Relaxed structures from a DFT study of the bcc Mo(110) / about 15 Å of melt-quenched TaN / bcc Mo(110) junction

They can include metastable forms and reference structures, such as a clean host or a free molecule. Learned potentials proposed many of the starting structures, and made any amorphous part.

The stack (Mo120N53Ta53), relaxed in r2SCAN under constraints:
226
Lattice="8.9117 0 0 -4.4559 9.4523 0 0 0 49" pbc="T T F"
Mo 2.228 0 6.5
Mo 6.684 0 6.5
Mo 0 1.575 6.5
Mo 4.456 1.575 6.5
Mo 2.228 3.151 6.5
Mo 6.684 3.151 6.5
Mo 0 4.726 6.5
Mo 4.456 4.726 6.5
Mo -2.228 6.302 6.5
Mo 2.228 6.302 6.5
Mo 0 7.877 6.5
Mo 4.456 7.877 6.5
Mo 0 0 8.728
Mo 4.456 0 8.728
Mo 2.228 1.575 8.728
Mo 6.684 1.575 8.728
Mo 0 3.151 8.728
Mo 4.456 3.151 8.728
Mo -2.228 4.726 8.728
Mo 2.228 4.726 8.728
Mo 0 6.302 8.728
Mo 4.456 6.302 8.728
Mo -2.228 7.877 8.728
Mo 2.228 7.877 8.728
Mo 2.231 0.003 10.943
Mo 2.234 6.305 10.942
Mo -0.002 7.881 10.946
Mo 6.683 0.005 10.955
Mo -0.006 1.579 10.964
Mo 4.46 1.581 10.971
Mo 2.224 3.148 10.969
Mo 6.674 3.154 10.958
Mo 0.007 4.723 10.967
Mo 4.444 4.722 10.966
Mo -2.225 6.299 10.95
Mo 4.461 7.877 10.958
Mo 0.015 0.01 13.148
Mo 2.218 7.856 13.149
Mo 2.224 1.598 13.22
Mo 6.674 1.58 13.213
Mo -0.036 3.134 13.182
Mo 4.442 3.167 13.229
Mo 2.231 4.712 13.225
Mo 6.644 4.72 13.177
Mo 0.006 6.31 13.151
Mo 4.462 6.29 13.172
Mo -2.193 7.891 13.155
Mo 0.008 9.451 13.19
Mo -0.104 4.717 15.32
Mo 4.438 7.822 15.35
Mo -2.296 9.412 15.299
Mo 2.309 9.394 15.284
Mo 2.136 3.182 15.38
Mo 2.263 6.275 15.362
Mo -2.186 6.391 15.353
Mo 6.688 3.123 15.481
Mo 0.059 7.923 15.535
Mo -0.016 1.519 15.616
Mo 4.48 1.635 15.56
Mo 4.514 4.749 15.613
N 5.224 0.039 16.682
N 3.587 3.085 16.824
N -1.687 8.172 16.889
N 0.918 4.075 16.989
Ta 0.298 6.027 17.649
N 0.087 1.494 17.778
Ta 3.293 7.16 17.793
Ta -3.415 9.148 17.786
Ta 6.904 0.759 17.871
Ta -2.757 6.189 17.858
Ta -0.742 3.352 17.991
Ta 5.232 3.166 18.06
Ta 2.599 4.461 18.096
Ta -0.206 8.93 18.429
N 5.107 1.359 18.905
N 6.487 4.45 18.873
N 2.113 8.526 18.938
N -1.001 6.926 19.064
N 5.056 7.503 19.133
N 2.511 0.356 19.265
N 1.051 5.092 19.481
N 3.629 3.846 19.836
Ta 0.685 1.503 19.875
Ta 1.378 7.004 20.095
N -0.527 3.095 20.248
Ta -0.99 5.11 20.25
Ta 4.328 5.748 20.318
Ta 3.748 1.889 20.399
Ta 3.718 8.628 20.388
Ta -2.065 8.062 20.671
N 0.021 8.602 20.828
N -2.707 6.014 20.983
Ta 1.739 4.085 21.142
N 0.864 0.054 21.477
N 5.337 2.071 21.661
Ta 5.947 0.037 21.949
Ta 7.416 2.508 22.142
Ta 0.03 6.953 22.536
Ta 1.895 1.486 22.62
N 0.668 3.039 22.648
Ta 3.024 6.488 22.652
N -1.857 7.832 22.684
Ta 5.926 6.052 22.957
Ta 4.374 3.28 23.156
Ta 4.256 9.079 23.241
N 6.406 4.022 23.262
N 1.34 8.297 23.49
N 7.301 1.031 23.649
N 3.525 0.91 23.746
Ta -0.38 4.405 23.731
N 1.322 5.645 23.775
N 4.279 5.297 24.124
N 1.087 0.683 24.585
Ta -1.869 8.5 24.6
Ta 5.359 0.667 24.746
N 4.633 2.675 25.016
Ta 0.774 7.194 25.137
Ta -0.457 2.001 25.255
Ta 2.601 4.95 25.287
Ta 2.625 1.9 25.507
Ta 6.091 4.118 25.524
Ta 4.667 6.947 25.505
N -0.799 4.096 25.91
N -1.006 7.396 26.088
N 6.574 2.041 26.182
N 1.527 8.667 26.211
N 1.177 5.743 26.684
N 5.902 5.775 26.746
N 2.904 3.601 26.849
N 4.245 8.381 27.082
Ta 4.751 2.251 27.251
Ta 0.849 3.66 27.33
Ta -0.943 5.77 27.254
Ta 7.034 0.495 27.367
N 3.001 1.078 27.541
Ta 2.64 7.06 27.531
Ta -0.267 8.852 27.499
Ta 0.938 0.719 27.72
Ta 4.331 4.85 27.913
Ta -3.181 7.336 28.229
N 1.545 8.487 28.681
N -1.033 7.276 28.808
N -0.277 4.445 28.921
N 1.207 2.49 28.986
N 7.99 0.758 29.134
N 2.584 5.632 29.052
N 4.529 2.674 29.292
N 5.893 5.423 29.356
N -2.895 9.183 29.395
Ta 2.902 1.565 29.735
Ta 5.884 0.857 29.933
Ta -0.677 2.526 30.237
Ta 1.503 4.279 30.282
Ta 1.624 7.216 30.267
Ta -1.062 5.648 30.36
Ta 5.622 3.793 30.548
Ta 4.197 6.156 30.485
Ta 4.307 8.831 30.51
Ta -1.375 8.497 30.58
N 4.357 0.717 31.319
N 2.303 8.893 31.413
N 2.429 2.718 31.471
N -0.02 7.134 31.516
N -2.96 7.386 31.496
N 0.175 1.124 31.608
N 2.409 5.741 31.632
Mo -1.303 4.082 32.85
Mo 3.286 4.201 32.755
Mo 7.512 0.896 32.896
Mo 3.105 1.151 32.864
Mo 5.466 2.514 32.913
Mo 0.842 2.588 32.864
Mo 0.805 5.705 32.928
Mo 5.474 5.73 32.906
Mo 3.143 7.33 32.873
Mo 0.773 8.933 32.862
Mo -3.452 8.988 32.928
Mo -1.383 7.297 33.097
Mo 5.308 0.992 35.13
Mo 3.113 2.598 35.116
Mo 7.567 2.591 35.146
Mo 5.349 4.144 35.127
Mo 0.908 4.166 35.131
Mo 3.123 5.732 35.122
Mo 0.902 7.304 35.13
Mo 3.103 8.893 35.13
Mo 0.868 1.043 35.167
Mo -1.355 5.714 35.182
Mo 5.301 7.321 35.168
Mo -1.356 8.894 35.166
Mo 3.097 1.023 37.387
Mo 7.547 1.009 37.367
Mo 0.877 2.588 37.368
Mo 5.321 2.593 37.369
Mo -1.357 4.152 37.378
Mo 3.109 4.163 37.373
Mo 0.873 5.732 37.365
Mo 5.324 5.735 37.374
Mo -1.356 7.307 37.373
Mo 3.09 7.31 37.381
Mo -3.591 8.889 37.38
Mo 0.871 8.889 37.362
Mo 0.869 1.009 39.601
Mo 5.325 1.009 39.601
Mo 3.097 2.585 39.601
Mo 7.553 2.585 39.601
Mo 0.869 4.16 39.601
Mo 5.325 4.16 39.601
Mo -1.359 5.735 39.601
Mo 3.097 5.735 39.601
Mo 0.869 7.311 39.601
Mo 5.325 7.311 39.601
Mo -1.359 8.886 39.601
Mo 3.097 8.886 39.601
Mo 3.097 1.009 41.829
Mo 7.553 1.009 41.829
Mo 0.869 2.585 41.829
Mo 5.325 2.585 41.829
Mo -1.359 4.16 41.829
Mo 3.097 4.16 41.829
Mo 0.869 5.735 41.829
Mo 5.325 5.735 41.829
Mo -1.359 7.311 41.829
Mo 3.097 7.311 41.829
Mo -3.587 8.886 41.829
Mo 0.869 8.886 41.829

The stack (Mo120N53Ta53), relaxed in r2SCAN under constraints:
226
Lattice="8.9117 0 0 -4.4559 9.4523 0 0 0 49" pbc="T T F"
Mo 2.228 0 6.5
Mo 6.684 0 6.5
Mo 0 1.575 6.5
Mo 4.456 1.575 6.5
Mo 2.228 3.151 6.5
Mo 6.684 3.151 6.5
Mo 0 4.726 6.5
Mo 4.456 4.726 6.5
Mo -2.228 6.302 6.5
Mo 2.228 6.302 6.5
Mo 0 7.877 6.5
Mo 4.456 7.877 6.5
Mo 0 0 8.728
Mo 4.456 0 8.728
Mo 2.228 1.575 8.728
Mo 6.684 1.575 8.728
Mo 0 3.151 8.728
Mo 4.456 3.151 8.728
Mo -2.228 4.726 8.728
Mo 2.228 4.726 8.728
Mo 0 6.302 8.728
Mo 4.456 6.302 8.728
Mo -2.228 7.877 8.728
Mo 2.228 7.877 8.728
Mo -0.005 1.583 10.949
Mo 4.455 4.735 10.939
Mo -2.215 6.304 10.948
Mo 2.232 0.003 10.96
Mo 4.459 1.571 10.95
Mo 6.679 3.148 10.967
Mo 2.233 3.158 10.965
Mo -0.001 4.724 10.96
Mo 2.221 6.304 10.963
Mo -0.005 7.875 10.952
Mo 4.458 7.882 10.955
Mo 2.227 9.446 10.97
Mo 8.908 0.002 13.185
Mo 2.228 1.593 13.166
Mo 6.695 1.552 13.177
Mo 4.464 3.144 13.214
Mo 0.008 3.166 13.206
Mo -2.228 4.735 13.178
Mo 2.223 4.723 13.162
Mo 0.006 6.309 13.214
Mo 4.467 6.292 13.166
Mo -2.212 7.883 13.18
Mo 2.206 7.874 13.18
Mo 0.017 9.439 13.225
Mo 4.492 1.53 15.322
Mo 4.333 7.827 15.305
Mo 0.013 1.598 15.381
Mo 6.726 3.226 15.412
Mo 0.006 4.668 15.421
Mo 4.395 4.71 15.389
Mo 2.209 6.251 15.396
Mo -2.144 6.487 15.394
Mo -2.242 9.436 15.428
Mo 6.754 0.13 15.545
Mo 2.225 3.088 15.484
Mo 0.134 7.902 15.574
N -2.997 7.924 16.677
N 2.934 1.553 16.813
N 6.024 1.647 16.922
N 5.672 4.226 16.938
Ta -4.365 9.285 17.629
Ta 4.355 2.842 17.76
Ta 2.244 4.861 17.783
Ta -0.524 6.074 17.809
Ta 5.357 6.15 17.78
Ta 2.437 7.548 17.842
N 0.455 8.08 17.861
Ta 7.346 3.251 18.004
Ta -1.086 9.387 18.056
Ta 1.356 2.268 18.162
N 0.284 4.183 18.381
N -0.668 1.463 18.743
Ta 6.132 0.626 18.91
N 3.935 4.697 18.914
N -2.053 5.057 18.991
N 4.267 7.621 18.951
N 1.634 0.307 19.116
N 2.044 6.372 19.525
N 5.675 2.61 19.562
N 4.345 0.023 20.02
Ta -2.863 7.918 20.02
Ta 0.333 7.461 20.071
Ta 3.672 1.901 20.301
N 1.775 2.642 20.358
Ta 5.308 4.963 20.467
Ta 0.177 1.15 20.607
Ta -0.711 4.805 20.561
Ta 2.379 4.786 20.664
Ta 3.253 7.86 20.847
N 7.134 0.471 20.977
N -0.771 2.837 21.219
N 4.061 3.53 21.565
N 5.146 6.974 21.59
Ta 6.196 2.42 21.702
N 1.307 8.012 21.8
N 1.02 4.311 22.221
N 6.529 4.487 22.182
Ta -0.514 9.19 22.151
Ta 2.036 2.447 22.471
Ta -1.893 6.524 22.532
Ta 1.233 6.284 22.847
Ta 2.177 9.323 23.115
Ta -0.661 3.852 23.239
N 0.969 0.949 23.313
Ta 4.165 4.528 23.339
Ta 4.891 8.327 23.363
N -1.913 8.357 23.54
N 7.102 2.01 23.645
N 3.37 2.573 24.019
N 4.775 0.249 24.113
N -0.622 5.826 24.061
N 5.161 6.186 24.105
N 2.479 5.228 24.376
Ta 2.678 0.65 24.69
Ta -0.217 7.835 24.792
Ta 5.33 2.184 24.919
N 3.378 8.918 24.866
Ta -0.211 1.484 24.997
N 0.469 3.404 25.213
Ta 3.306 6.857 25.367
Ta 0.729 5.482 25.637
Ta 2.716 3.506 25.824
Ta 5.828 5.249 25.821
N 6.644 3.357 26.169
N 1.331 7.536 26.348
N 5.062 7.239 26.431
N -1.353 8.79 26.369
N 5.395 1.092 26.727
Ta 2.439 9.313 26.749
N 3.975 4.941 26.793
N -1.2 5.628 26.839
N -0.333 1.188 27.018
Ta -0.475 3.591 27.238
Ta -3.401 9.07 27.286
Ta 3.425 1.155 27.537
N 2.098 2.961 27.65
Ta -0.49 7.321 27.732
Ta 5.495 2.942 27.88
Ta 2.219 5.255 28.071
Ta 4.773 6.351 28.231
N 3.518 8.635 28.453
N -2.544 7.659 28.722
N 5.88 4.743 29.047
N 1.173 6.765 29.008
N -0.347 9.2 29.053
N 6.399 1.682 29.165
N -0.2 3.115 29.27
Ta 8.266 0.939 29.641
Ta 1.859 2.579 29.613
N 2.299 4.482 30.008
Ta 2.917 7.512 30.032
Ta -2.256 9.268 30.082
Ta 4.661 1.402 30.271
Ta 6.923 3.396 30.346
Ta 0.356 5.027 30.344
Ta 4.226 4.37 30.377
Ta -2.243 6.332 30.369
N 4.54 6.447 30.461
Ta 0.173 7.847 30.531
N 0.966 1.345 31.058
N 3.079 9.309 31.223
N 1.539 6.43 31.52
Mo 0.261 0.012 32.539
Mo 6.816 1.476 32.512
Mo 2.438 1.641 32.597
Mo 0.138 3.074 32.584
Mo 4.618 6.342 32.58
Mo 4.497 0.024 32.703
Mo 4.625 3.122 32.67
Mo -2.106 4.698 32.691
Mo 2.312 4.804 32.67
Mo -2.122 7.916 32.701
Mo 2.325 8.008 32.672
Mo -0.017 6.29 32.842
Mo 0.123 1.571 34.811
Mo 2.328 0.005 34.889
Mo 6.811 0.014 34.894
Mo 4.601 1.583 34.881
Mo 2.349 3.138 34.855
Mo 6.826 3.141 34.867
Mo 0.114 4.701 34.906
Mo 4.573 4.725 34.876
Mo -2.163 6.294 34.923
Mo 2.355 6.273 34.89
Mo 0.121 7.881 34.927
Mo 4.545 7.869 34.883
Mo 0.122 0 37.108
Mo 4.568 0.008 37.118
Mo 2.34 1.58 37.097
Mo 6.811 1.582 37.107
Mo 0.119 3.144 37.119
Mo 4.571 3.15 37.103
Mo -2.116 4.724 37.111
Mo 2.348 4.725 37.115
Mo 0.117 6.301 37.117
Mo 4.558 6.304 37.114
Mo -2.115 7.875 37.12
Mo 2.344 7.888 37.129
Mo 0.116 1.574 39.343
Mo 4.572 1.574 39.343
Mo 2.344 3.149 39.343
Mo 6.8 3.149 39.343
Mo 0.116 4.725 39.343
Mo 4.572 4.725 39.343
Mo -2.112 6.3 39.343
Mo 2.344 6.3 39.343
Mo 0.116 7.875 39.343
Mo 4.572 7.875 39.343
Mo -2.112 9.451 39.343
Mo 2.344 9.451 39.343
Mo 2.344 1.574 41.571
Mo 6.8 1.574 41.571
Mo 0.116 3.149 41.571
Mo 4.572 3.149 41.571
Mo -2.112 4.725 41.571
Mo 2.344 4.725 41.571
Mo 0.116 6.3 41.571
Mo 4.572 6.3 41.571
Mo -2.112 7.875 41.571
Mo 2.344 7.875 41.571
Mo -4.34 9.451 41.571
Mo 0.116 9.451 41.571

The stack (Mo120N53Ta53), relaxed in r2SCAN under constraints:
226
Lattice="8.9117 0 0 -4.4559 9.4523 0 0 0 49" pbc="T T F"
Mo 2.228 0 6.5
Mo 6.684 0 6.5
Mo 0 1.575 6.5
Mo 4.456 1.575 6.5
Mo 2.228 3.151 6.5
Mo 6.684 3.151 6.5
Mo 0 4.726 6.5
Mo 4.456 4.726 6.5
Mo -2.228 6.302 6.5
Mo 2.228 6.302 6.5
Mo 0 7.877 6.5
Mo 4.456 7.877 6.5
Mo 0 0 8.728
Mo 4.456 0 8.728
Mo 2.228 1.575 8.728
Mo 6.684 1.575 8.728
Mo 0 3.151 8.728
Mo 4.456 3.151 8.728
Mo -2.228 4.726 8.728
Mo 2.228 4.726 8.728
Mo 0 6.302 8.728
Mo 4.456 6.302 8.728
Mo -2.228 7.877 8.728
Mo 2.228 7.877 8.728
Mo 4.462 1.572 10.948
Mo 0.002 1.574 10.958
Mo 6.68 3.149 10.955
Mo 2.234 3.154 10.953
Mo -0.006 4.733 10.954
Mo 4.468 4.727 10.958
Mo -2.228 6.295 10.969
Mo 2.23 6.307 10.952
Mo -0.002 7.871 10.973
Mo 4.455 7.875 10.953
Mo -2.22 9.444 10.959
Mo 2.228 9.448 10.956
Mo 2.248 1.569 13.147
Mo -0.02 3.168 13.146
Mo 6.684 1.584 13.202
Mo 4.488 3.15 13.188
Mo -2.189 4.736 13.236
Mo 2.233 4.756 13.167
Mo 0.006 6.317 13.216
Mo 4.476 6.29 13.217
Mo -2.224 7.884 13.17
Mo 2.233 7.867 13.18
Mo 0.022 9.444 13.217
Mo 4.466 9.423 13.178
Mo 2.197 3.256 15.225
Mo 0.132 1.537 15.311
Mo 4.552 7.715 15.333
Mo 2.235 0.013 15.449
Mo 4.343 1.601 15.449
Mo 4.531 4.595 15.407
Mo -0.111 7.917 15.39
Mo 6.74 0.046 15.484
Mo 6.769 3.092 15.485
Mo 2.235 6.397 15.526
Mo 0.009 4.707 15.557
Mo -2.158 6.294 15.553
N 5.996 1.55 16.725
N -0.341 3.101 16.699
N 3.562 3.134 16.735
N 1.433 7.869 16.791
N 0.851 0.351 17.246
N 5.118 6.929 17.621
Ta 3.351 8.13 17.691
Ta 7.882 1.553 17.807
Ta 3.151 5.033 17.781
Ta 1.961 2.051 17.859
Ta 0.454 9.408 17.946
Ta -2.43 5.225 18.011
Ta 5.063 2.78 18.111
Ta -2.289 8.266 18.138
Ta 0.467 6.279 18.152
N 1.73 3.969 18.757
N 6.794 0.133 18.887
N 3.346 1.062 18.873
N 6.917 3.253 18.918
N 2.599 6.602 18.973
N -0.397 7.934 19.061
N 4.59 4.592 19.316
N 0.317 1.733 19.41
Ta -0.19 3.815 19.778
Ta 4.709 6.783 19.832
N -3.162 8.742 20.072
N 0.533 5.699 20.245
Ta 8.186 0.035 20.381
Ta -1.251 6.577 20.53
Ta 1.963 1.333 20.712
Ta 2.923 3.984 20.667
Ta 5.738 3.384 20.822
Ta 1.984 6.84 20.945
N 3.843 2.25 21.333
N 2.067 8.744 21.316
N 6.655 1.762 21.44
N -1.411 4.395 21.393
N 1.096 3.181 21.485
Ta 4.844 0.453 21.631
N 5.871 6.447 21.56
N -0.651 8.095 21.78
N 0.327 0.594 22.254
Ta -2.765 8.433 22.26
Ta -0.652 2.446 22.517
Ta 4.122 6.072 22.586
N 3.551 4.21 23.125
N 2.043 6.726 23.08
Ta 1.573 4.476 23.219
Ta -2.088 5.229 23.199
Ta 2.944 8.806 23.195
N 5.094 0.262 23.55
Ta 4.022 2.264 23.672
N 1.898 2.355 23.947
Ta -0.477 7.804 23.886
N -0.458 3.903 23.969
N 7.533 1.244 24.103
N 5.765 3.457 24.137
N -2.097 8.971 24.419
Ta 0.561 0.68 24.771
Ta -3.478 7.384 24.796
Ta 4.386 4.669 25.127
N -1.652 6.359 25.147
Ta 2.337 6.84 25.136
Ta 5.913 0.34 25.477
Ta -0.006 5.274 25.487
Ta 7.295 2.846 25.558
N 4.027 1.534 25.707
Ta 2.26 2.81 25.848
N 4.206 6.512 26.248
N 8.111 0.909 26.455
Ta -1.583 9.379 26.523
N 0.373 3.516 26.602
N 5.952 4.11 26.668
N 3.384 4.079 26.835
N 1.456 6.071 26.943
Ta -2.461 6.003 27.199
Ta 4.258 8.381 27.21
Ta 4.706 2.59 27.506
Ta 0.606 1.804 27.779
Ta 0.905 7.892 27.771
N 2.653 1.58 27.933
Ta 3.306 5.651 28.059
N -1.185 8.139 28.088
Ta 6.87 0.888 28.175
Ta 0.267 4.898 28.23
N 5.083 6.857 28.62
N 0.04 0.146 28.936
N 5.022 1.118 29.033
N -1.602 5.375 28.984
N 4.297 3.94 29.247
N 2.484 7.538 29.179
N 0.457 3.109 29.416
Ta 3.165 0.736 29.834
Ta -1.09 7.264 29.972
Ta 2.394 3.491 30.221
Ta 5.397 5.424 30.168
Ta 4.154 8.013 30.28
Ta -0.516 1.466 30.482
Ta 5.535 2.593 30.472
Ta 1.663 6.156 30.514
Ta 1.377 9.072 30.492
Ta -0.779 4.282 30.703
N -2.165 8.821 31.155
N 4.54 1.026 31.51
N -2.021 5.884 31.523
N 0.322 7.492 31.475
Mo 1.476 0.977 32.544
Mo -2.975 7.4 32.6
Mo 3.729 2.56 32.731
Mo 3.749 5.782 32.694
Mo 1.613 4.236 32.784
Mo 5.961 4.34 32.765
Mo -0.653 8.96 32.772
Mo 3.758 9.064 32.787
Mo 6.115 1.151 32.913
Mo -0.664 2.749 32.912
Mo -0.505 5.952 32.892
Mo 1.725 7.454 32.997
Mo 3.805 1.124 35.005
Mo 8.322 1.123 35.042
Mo 1.612 2.68 35.018
Mo -0.631 4.284 35.046
Mo 3.827 4.274 35.01
Mo 6.069 5.85 35.01
Mo -0.632 7.433 35.05
Mo 3.895 7.406 35.028
Mo -2.848 9.005 34.954
Mo 6.033 2.707 35.059
Mo 1.634 5.832 35.08
Mo 1.604 9.017 35.084
Mo 3.856 9.003 37.25
Mo 1.623 1.124 37.252
Mo 6.069 1.126 37.268
Mo -0.61 2.694 37.261
Mo 3.836 2.704 37.264
Mo 1.621 4.264 37.262
Mo 6.072 4.28 37.265
Mo -0.607 5.848 37.273
Mo 3.86 5.848 37.254
Mo -2.837 7.428 37.261
Mo 1.63 7.42 37.271
Mo -0.622 9.007 37.266
Mo 3.848 1.122 39.491
Mo 8.304 1.122 39.491
Mo 1.62 2.698 39.491
Mo 6.076 2.698 39.491
Mo -0.608 4.273 39.491
Mo 3.848 4.273 39.491
Mo 1.62 5.848 39.491
Mo 6.076 5.848 39.491
Mo -0.608 7.424 39.491
Mo 3.848 7.424 39.491
Mo -2.836 8.999 39.491
Mo 1.62 8.999 39.491
Mo 1.62 1.122 41.719
Mo 6.076 1.122 41.719
Mo -0.608 2.698 41.719
Mo 3.848 2.698 41.719
Mo 1.62 4.273 41.719
Mo 6.076 4.273 41.719
Mo -0.608 5.848 41.719
Mo 3.848 5.848 41.719
Mo -2.836 7.424 41.719
Mo 1.62 7.424 41.719
Mo -0.608 8.999 41.719
Mo 3.848 8.999 41.719

One of the parted halves (Mo60N), relaxed in r2SCAN with the first 24 atoms held:
61
Lattice="8.9117 0 0 -4.4559 9.4523 0 0 0 49" pbc="T T F"
Mo 2.228 0 6.5
Mo 6.684 0 6.5
Mo 0 1.575 6.5
Mo 4.456 1.575 6.5
Mo 2.228 3.151 6.5
Mo 6.684 3.151 6.5
Mo 0 4.726 6.5
Mo 4.456 4.726 6.5
Mo -2.228 6.302 6.5
Mo 2.228 6.302 6.5
Mo 0 7.877 6.5
Mo 4.456 7.877 6.5
Mo 0 0 8.728
Mo 4.456 0 8.728
Mo 2.228 1.575 8.728
Mo 6.684 1.575 8.728
Mo 0 3.151 8.728
Mo 4.456 3.151 8.728
Mo -2.228 4.726 8.728
Mo 2.228 4.726 8.728
Mo 0 6.302 8.728
Mo 4.456 6.302 8.728
Mo -2.228 7.877 8.728
Mo 2.228 7.877 8.728
Mo 2.235 0 10.952
Mo 6.678 0.003 10.955
Mo 0.003 1.571 10.954
Mo 4.456 1.574 10.961
Mo 2.224 3.15 10.96
Mo 6.689 3.152 10.961
Mo 0.003 4.727 10.954
Mo 4.455 4.727 10.961
Mo -2.234 6.3 10.955
Mo 2.235 6.301 10.951
Mo 0 7.871 10.965
Mo 4.455 7.882 10.965
Mo 4.454 0 13.195
Mo 2.224 1.567 13.21
Mo 6.693 1.568 13.213
Mo 4.463 3.15 13.185
Mo 0.005 3.15 13.204
Mo -2.218 4.733 13.212
Mo 2.223 4.736 13.209
Mo 0.012 6.318 13.17
Mo 4.452 6.3 13.195
Mo -2.228 7.874 13.203
Mo 2.229 7.879 13.203
Mo -4.444 9.435 13.171
Mo 6.69 0.003 15.302
Mo 4.446 1.557 15.347
Mo 2.35 3.15 15.321
Mo 4.445 4.735 15.342
Mo -2.217 6.296 15.301
Mo 2.228 6.304 15.332
Mo 0.005 7.828 15.312
Mo 4.459 7.92 15.313
Mo -2.231 9.449 15.332
Mo 0.001 1.609 15.408
Mo 6.572 3.152 15.392
Mo -0.004 4.684 15.408
N -0.578 3.147 16.463

One of the parted halves (Mo60N52Ta53), relaxed in r2SCAN with the first 24 atoms held:
165
Lattice="8.9117 0 0 -4.4559 9.4523 0 0 0 49" pbc="T T F"
Mo 3.848 1.122 39.491
Mo 8.304 1.122 39.491
Mo 1.62 2.698 39.491
Mo 6.076 2.698 39.491
Mo -0.608 4.273 39.491
Mo 3.848 4.273 39.491
Mo 1.62 5.848 39.491
Mo 6.076 5.848 39.491
Mo -0.608 7.424 39.491
Mo 3.848 7.424 39.491
Mo -2.836 8.999 39.491
Mo 1.62 8.999 39.491
Mo 1.62 1.122 41.719
Mo 6.076 1.122 41.719
Mo -0.608 2.698 41.719
Mo 3.848 2.698 41.719
Mo 1.62 4.273 41.719
Mo 6.076 4.273 41.719
Mo -0.608 5.848 41.719
Mo 3.848 5.848 41.719
Mo -2.836 7.424 41.719
Mo 1.62 7.424 41.719
Mo -0.608 8.999 41.719
Mo 3.848 8.999 41.719
N 6.004 1.814 16.522
N 1.35 8.039 16.903
N 0.267 0.65 16.972
N 3.232 3.363 17.039
N 3.098 0.426 17.184
Ta 5.164 3.365 17.39
Ta 5.076 0.25 17.474
Ta 7.756 1.833 17.597
Ta 3.585 8.31 17.627
Ta 1.858 1.889 17.773
N 5.422 7.375 17.851
N -1.707 3.742 18.173
Ta -2.171 5.79 18.221
Ta 2.753 4.77 18.363
Ta 0.504 6.926 18.445
N 6.954 0.292 18.564
Ta -2.034 8.674 18.645
N 2.722 6.761 18.734
N 4.757 4.797 19.065
N 0.083 1.905 19.297
Ta 0.068 4.066 19.334
N -0.064 8.776 19.288
N 2.154 3.246 19.47
Ta 4.717 6.815 19.857
Ta 6.261 3.496 20.171
Ta 8.06 0.209 20.271
N -3.279 8.98 20.259
N 0.477 5.856 20.401
Ta 1.505 1.687 20.741
Ta 3.634 3.874 20.862
Ta -1.419 6.189 20.914
Ta 2.089 6.832 20.873
N 6.752 1.824 21.028
N 1.998 8.79 21.152
Ta 4.596 0.135 21.329
N 3.531 1.83 21.508
N 0.581 3.315 21.581
N -1.981 4.387 21.784
N 5.653 6.571 21.78
N -1.002 8.097 21.831
N 0.128 0.7 22.357
Ta -3.004 8.527 22.357
Ta -1.06 2.584 22.543
Ta 3.92 6.206 22.704
N 3.586 4.202 22.95
N 1.858 6.868 23.014
Ta 2.746 8.941 23.126
Ta 1.474 4.332 23.184
N 5.025 0.264 23.385
Ta 4.026 2.217 23.601
Ta -2.19 5.294 23.602
N 1.848 2.407 23.895
Ta -0.489 7.859 23.925
N -0.541 3.934 24.076
N 7.351 1.285 24.177
N 5.68 3.414 24.176
N -2.223 9.051 24.333
Ta 0.434 0.744 24.741
Ta 5.337 7.449 24.886
Ta 4.277 4.704 25.094
Ta 2.204 6.907 25.077
N -1.564 6.646 25.305
Ta 5.736 0.359 25.417
Ta -0.016 5.29 25.529
N 3.938 1.521 25.621
Ta 7.225 2.899 25.664
Ta 2.255 2.794 25.799
N 3.946 6.56 26.205
N 8.132 0.957 26.483
Ta -1.642 9.345 26.462
N 0.368 3.518 26.63
N 3.318 4.073 26.829
N 5.851 4.091 26.814
N 1.398 6.116 26.971
Ta -2.369 5.918 27.122
Ta 4.182 8.374 27.24
Ta 4.646 2.552 27.478
Ta 0.626 1.807 27.795
Ta 0.868 7.944 27.785
N 2.652 1.547 27.879
Ta 3.278 5.64 28.051
N -1.214 8.173 28.105
Ta 6.859 0.907 28.155
Ta 0.253 4.907 28.256
N 5.031 6.758 28.526
N 0.052 0.146 28.946
N 5.012 1.116 29.031
N -1.609 5.391 29.007
N 2.507 7.552 29.124
N 4.256 3.937 29.259
N 0.46 3.114 29.427
Ta 3.16 0.719 29.806
Ta -1.101 7.281 29.993
Ta 5.416 5.423 30.138
Ta 2.384 3.489 30.25
Ta 4.164 8.006 30.269
Ta -0.522 1.466 30.481
Ta 5.509 2.6 30.467
Ta 1.665 6.179 30.497
Ta 1.387 9.083 30.488
Ta -0.78 4.283 30.715
N -2.163 8.828 31.166
N 4.537 1.026 31.505
N -2.022 5.876 31.535
N 0.331 7.498 31.474
Mo 1.482 0.978 32.542
Mo -2.969 7.395 32.602
Mo 3.731 2.554 32.738
Mo 3.755 5.781 32.691
Mo 1.618 4.24 32.787
Mo 5.962 4.337 32.76
Mo -0.647 8.959 32.773
Mo 3.762 9.058 32.777
Mo 6.119 1.148 32.909
Mo -0.659 2.744 32.916
Mo -0.501 5.949 32.9
Mo 1.729 7.448 32.996
Mo 3.81 1.121 35.007
Mo 8.323 1.121 35.041
Mo 1.614 2.676 35.021
Mo -0.628 4.282 35.047
Mo 3.83 4.273 35.01
Mo 6.07 5.848 35.01
Mo 3.898 7.405 35.026
Mo -2.848 9.002 34.951
Mo 6.036 2.705 35.058
Mo 1.639 5.831 35.082
Mo -0.629 7.431 35.052
Mo 1.609 9.015 35.083
Mo 3.858 9.001 37.249
Mo 1.624 1.122 37.252
Mo 6.071 1.124 37.268
Mo -0.61 2.692 37.261
Mo 3.837 2.702 37.265
Mo 1.622 4.263 37.262
Mo 6.073 4.278 37.264
Mo -0.606 5.846 37.273
Mo 3.862 5.847 37.255
Mo -2.836 7.427 37.261
Mo 1.631 7.419 37.27
Mo -0.621 9.006 37.265
